Relaxed structures from a DFT study of CoCl2 (R-3m)

They can include metastable forms and reference structures, such as a clean host or a free molecule. Learned potentials proposed many of the starting structures, and made any amorphous part.

A crystal (CoCl2, net moment 6 μB), relaxed in rev-vdW-DF2:
{"group": "R-3m", "cell": {"a": 3.502, "c": 17.305}, "sites": [["Cl", "6c", 0, 0, 0.256], ["Co", "3a", 0, 0, 0]]}
